Relaxed structures: P6/mmm NdGa2(10-11) on I-42m Cu2CdSiTe4(110)

4 cells of NdGa2(10-11) on 2 of Cu2CdSiTe4(110), with [1-210] along [1-10]; the film is strained by +4.4% and +2.2% in the plane and −2.0% along its normal. The learned potential PET-MAD placed the film on the substrate, for up to three pairs of terminations. DFT then relaxed up to 6 Å on each side of the interface, with the rest of the substrate held and the rest of the film rigid, and the same atoms of each slab alone.

The interface (12 Cd, 24 Cu, 40 Ga, 20 Nd, 12 Si and 48 Te atoms), relaxed in r2SCAN+rVV10:
156
Lattice="5.1213 6.9759 0 -9.5022 6.9759 0 0 0 51.84" pbc="T T F"
Te -0.789 0.989 6.54
Te -2.98 7.965 6.54
Cu -5.198 7.498 7.355
Cu 2.113 7.498 7.355
Te -1.841 4.468 8.483
Te -4.031 11.444 8.483
Si -2.203 6.983 8.654
Si 5.109 6.983 8.654
Te -7.032 7.687 8.936
Te 0.279 7.687 8.936
Cd -4.21 3.408 9.357
Cd -6.401 10.384 9.357
Te -1.193 0.952 10.739
Te -3.383 7.928 10.739
Cu -1.245 3.551 10.81
Cu -3.436 10.527 10.81
Cu -5.723 6.955 11.022
Cu 1.588 6.955 11.022
Te 1.244 4.426 11.16
Te -0.946 11.402 11.16
Cd 0 0 13.117
Si -4.751 3.488 13.117
Si 2.561 3.488 13.117
Te -2.293 4.148 13.117
Cd -2.19 6.976 13.117
Te -6.835 7.921 13.117
Te 0.477 7.921 13.117
Te -4.483 11.124 13.117
Te -6.034 4.43 15.104
Te 1.278 4.43 15.104
Cu -1.095 3.488 15.281
Cu -5.846 6.976 15.281
Cu 1.465 6.976 15.281
Cu -3.286 10.464 15.281
Te -1.283 0.942 15.457
Te -3.473 7.918 15.457
Si 0 0 17.444
Cd -4.751 3.488 17.444
Cd 2.561 3.488 17.444
Te -2.084 4.433 17.444
Si -2.19 6.976 17.444
Te -7.044 7.636 17.444
Te 0.268 7.636 17.444
Te -4.274 11.409 17.444
Te -1.283 0.942 19.431
Te -3.473 7.918 19.431
Cu -1.095 3.488 19.608
Cu -5.846 6.976 19.608
Cu 1.465 6.976 19.608
Cu -3.286 10.464 19.608
Te -6.034 4.429 19.784
Te 1.278 4.43 19.784
Cd 0 0 21.771
Si -4.751 3.488 21.771
Si 2.561 3.488 21.771
Te -2.293 4.148 21.771
Cd -2.19 6.976 21.771
Te -6.835 7.921 21.771
Te 0.477 7.921 21.771
Te -4.483 11.124 21.771
Te -6.034 4.429 23.758
Te 1.278 4.43 23.758
Cu -1.095 3.488 23.935
Cu -5.846 6.976 23.935
Cu 1.465 6.976 23.935
Cu -3.286 10.464 23.935
Te -1.283 0.942 24.111
Te -3.473 7.918 24.111
Si 0 0 26.098
Cd -4.751 3.488 26.098
Cd 2.561 3.488 26.098
Te -2.084 4.433 26.098
Si -2.19 6.976 26.098
Te -7.044 7.636 26.098
Te 0.268 7.636 26.098
Te -4.274 11.409 26.098
Te -1.177 11.442 28.074
Cu 1.497 6.896 28.238
Te -3.458 7.793 28.197
Te 3.883 7.874 28.172
Cu -1.015 3.475 28.253
Cu -5.902 6.974 28.285
Cu -3.502 10.315 28.27
Te 1.344 4.354 28.528
Si -4.602 3.836 29.798
Te -2.209 4.543 30.335
Te 0.808 8.36 30.322
Te -7.037 7.655 30.479
Te -4.775 10.893 30.451
Si 2.204 3.173 30.764
Cd 4.659 6.918 30.848
Cd -2.126 7.544 30.827
Te -1.123 11.523 31.567
Cu -2.323 2.389 31.855
Cu -2.958 9.869 31.95
Te 0.78 5.631 31.994
Ga 1.08 2.909 33.215
Ga 3.835 6.405 33.41
Ga -2.59 8.036 33.426
Nd -7.717 6.65 33.611
Ga -4.79 4.439 33.685
Nd -1.802 4.973 33.675
Nd 0.616 8.342 33.727
Nd -5.327 10.124 33.68
Ga -1.198 1.868 33.953
Ga -4.537 6.859 34.34
Ga -1.969 10.34 34.346
Ga 1.739 5.148 34.421
Ga 0.125 6.186 36.038
Ga -5.957 7.955 35.989
Ga -3.427 11.467 35.963
Ga -2.341 2.659 36.08
Nd 0.886 2.907 36.433
Nd 3.502 6.521 36.466
Nd -2.583 8.123 36.532
Nd -5.184 4.681 36.562
Ga -1.812 4.916 36.939
Ga -7.815 6.641 36.959
Ga 0.801 8.395 36.963
Ga -5.269 10.141 36.959
Ga 0.339 0.666 38.776
Ga 2.899 4.154 38.776
Ga -3.132 5.898 38.776
Ga -0.572 9.386 38.776
Nd -2.369 2.652 39.234
Nd 0.192 6.14 39.234
Nd -5.84 7.884 39.234
Nd -3.279 11.372 39.234
Ga 0.953 2.897 39.688
Ga -5.079 4.641 39.688
Ga 3.513 6.385 39.688
Ga -2.518 8.129 39.688
Ga -0.332 3.837 41.611
Ga -6.363 5.581 41.611
Ga 2.229 7.325 41.611
Ga -3.802 9.069 41.611
Nd 0.431 0.6 41.961
Nd 2.992 4.088 41.961
Nd -3.039 5.832 41.961
Nd -0.479 9.32 41.961
Ga -2.277 2.581 42.582
Ga 0.283 6.068 42.582
Ga -5.748 7.812 42.582
Ga -3.187 11.3 42.582
Ga -3.722 3.642 44.425
Ga -1.161 7.13 44.425
Ga -7.193 8.874 44.425
Ga -4.632 12.362 44.425
Nd -0.371 3.867 44.813
Nd -6.402 5.611 44.813
Nd 2.19 7.355 44.813
Nd -3.842 9.099 44.813
Ga 0.147 0.801 45.085
Ga 2.708 4.289 45.085
Ga -3.323 6.033 45.085
Ga -0.763 9.521 45.085

The strained slab of P6/mmm NdGa2(10-11) alone (40 Ga and 20 Nd atoms), relaxed in r2SCAN+rVV10:
60
Lattice="5.1213 6.9759 0 -9.5022 6.9759 0 0 0 25.6" pbc="T T F"
Ga 0.607 2.739 6.993
Ga -5.425 4.483 6.993
Ga 3.167 6.227 6.993
Ga -2.864 7.971 6.994
Nd -2.364 4.92 7.338
Nd -8.396 6.664 7.338
Nd 0.196 8.408 7.338
Nd -5.835 10.152 7.338
Ga -1.54 1.63 7.71
Ga 1.021 5.118 7.711
Ga -5.01 6.862 7.711
Ga -2.45 10.35 7.711
Ga -2.936 2.655 9.55
Ga -0.375 6.143 9.55
Ga -6.407 7.888 9.55
Ga -3.846 11.375 9.55
Nd 0.354 2.925 10.093
Nd -5.677 4.669 10.092
Nd 2.915 6.413 10.093
Nd -3.116 8.157 10.093
Ga -2.276 4.855 10.533
Ga -8.307 6.599 10.533
Ga 0.284 8.343 10.533
Ga -5.747 10.087 10.533
Ga -0.151 0.612 12.345
Ga 2.41 4.1 12.345
Ga -3.622 5.844 12.345
Ga -1.061 9.332 12.345
Nd -2.858 2.598 12.803
Nd -0.298 6.086 12.803
Nd -6.329 7.83 12.803
Nd -3.769 11.318 12.803
Ga 0.463 2.843 13.256
Ga -5.568 4.587 13.256
Ga 3.024 6.331 13.256
Ga -3.007 8.075 13.256
Ga -0.821 3.783 15.179
Ga -6.853 5.527 15.179
Ga 1.739 7.271 15.179
Ga -4.292 9.015 15.179
Nd -0.058 0.546 15.529
Nd 2.503 4.034 15.529
Nd -3.529 5.778 15.529
Nd -0.968 9.266 15.529
Ga -2.767 2.526 16.151
Ga -0.206 6.014 16.151
Ga -6.237 7.758 16.151
Ga -3.677 11.246 16.151
Ga -4.212 3.588 17.994
Ga -1.651 7.076 17.994
Ga -7.682 8.82 17.994
Ga -5.122 12.308 17.994
Nd -0.86 3.813 18.382
Nd -6.892 5.557 18.382
Nd 1.7 7.301 18.382
Nd -4.331 9.044 18.382
Ga -0.342 0.747 18.654
Ga 2.218 4.235 18.654
Ga -3.813 5.979 18.654
Ga -1.252 9.467 18.654
